Relaxed structures: Mo(110) on HfO2(110) (polar orthorhombic hafnia structure)

The metal film is strained to fit the substrate, and the learned potential PET-MAD placed it. DFT then relaxed the substrate's upper half and the film's two nearest planes, with the rest of the film rigid.

The substrate's slab alone (24 Hf and 48 O atoms), relaxed in r2SCAN+rVV10:
72
Lattice="0 5.0449 0 -14.4965 0 0 0 0 29.3436" pbc="T T F"
O -9.702 1.201 5.5
O -2.454 1.201 5.5
O -14.096 3.395 5.515
O -6.848 3.395 5.515
O -9.609 3.814 5.672
O -2.361 3.814 5.672
Hf -11.287 0.007 5.947
Hf -4.039 0.007 5.947
O -13.192 0.827 6.04
O -5.944 0.827 6.04
Hf -7.954 4.971 5.973
Hf -0.706 4.971 5.973
O -11.689 3.233 6.797
O -4.441 3.233 6.797
Hf -13.534 2.542 7.247
Hf -9.733 2.509 7.228
Hf -6.286 2.542 7.247
Hf -2.484 2.509 7.228
O -8.044 1.267 7.597
O -0.796 1.267 7.597
O -10.879 0.718 7.706
O -3.631 0.718 7.706
O -8.005 3.81 7.702
O -0.757 3.81 7.702
O -13.146 1.255 9.059
O -5.897 1.255 9.059
O -10.331 3.217 9.101
O -3.083 3.217 9.101
O -13.059 3.787 9.154
O -5.811 3.787 9.154
Hf -7.611 0.016 9.394
Hf -0.362 0.016 9.394
Hf -11.4 5.023 9.566
Hf -4.152 5.023 9.566
O -9.432 0.693 9.977
O -2.184 0.693 9.977
O -7.925 3.215 10.413
O -0.677 3.215 10.413
Hf -13.213 2.501 10.815
Hf -5.964 2.501 10.815
Hf -9.755 2.54 10.987
Hf -2.507 2.54 10.987
O -11.555 1.265 11.227
O -4.307 1.265 11.227
O -14.283 0.695 11.28
O -7.035 0.695 11.28
O -11.469 3.778 11.321
O -4.221 3.778 11.321
O -9.361 1.289 12.679
O -2.113 1.289 12.679
O -13.732 3.242 12.676
O -6.484 3.242 12.676
O -9.322 3.791 12.784
O -2.074 3.791 12.784
Hf -11.079 0.022 13.134
Hf -3.831 0.022 13.134
Hf -7.632 5.033 13.153
Hf -0.384 5.033 13.153
O -12.924 0.713 13.584
O -5.676 0.713 13.584
O -11.421 3.352 14.342
O -4.173 3.352 14.342
Hf -13.326 2.53 14.434
Hf -9.412 2.451 14.407
Hf -6.078 2.53 14.434
Hf -2.164 2.451 14.407
O -7.756 1.293 14.709
O -0.508 1.293 14.709
O -10.518 0.875 14.865
O -3.27 0.875 14.865
O -7.664 3.726 14.882
O -0.415 3.726 14.882

The strained film alone (44 Mo atoms), relaxed in r2SCAN+rVV10:
44
Lattice="0 5.0449 0 -14.4965 0 0 0 0 29.3436" pbc="T T F"
Mo -9.825 0.231 17.08
Mo -7.189 0.69 17.08
Mo -4.553 1.148 17.08
Mo -1.918 1.607 17.08
Mo -13.778 2.065 17.08
Mo -11.143 2.524 17.08
Mo -8.507 2.983 17.08
Mo -5.871 3.441 17.08
Mo -3.235 3.9 17.08
Mo -0.6 4.359 17.08
Mo -12.46 4.817 17.08
Mo -2.579 0.226 19.272
Mo -14.44 0.684 19.272
Mo -11.804 1.143 19.272
Mo -9.168 1.601 19.272
Mo -6.533 2.06 19.272
Mo -3.897 2.519 19.272
Mo -1.261 2.977 19.272
Mo -13.122 3.436 19.272
Mo -10.486 3.895 19.272
Mo -7.851 4.353 19.272
Mo -5.215 4.812 19.272
Mo -9.826 0.227 21.529
Mo -7.19 0.686 21.529
Mo -4.555 1.144 21.529
Mo -1.919 1.603 21.529
Mo -13.78 2.062 21.529
Mo -11.144 2.52 21.529
Mo -8.508 2.979 21.529
Mo -5.873 3.437 21.529
Mo -3.237 3.896 21.529
Mo -0.601 4.355 21.529
Mo -12.462 4.813 21.529
Mo -2.578 0.227 23.752
Mo -14.439 0.686 23.752
Mo -11.803 1.144 23.752
Mo -9.167 1.603 23.752
Mo -6.531 2.062 23.752
Mo -3.896 2.52 23.752
Mo -1.26 2.979 23.752
Mo -13.121 3.437 23.752
Mo -10.485 3.896 23.752
Mo -7.849 4.355 23.752
Mo -5.214 4.813 23.752
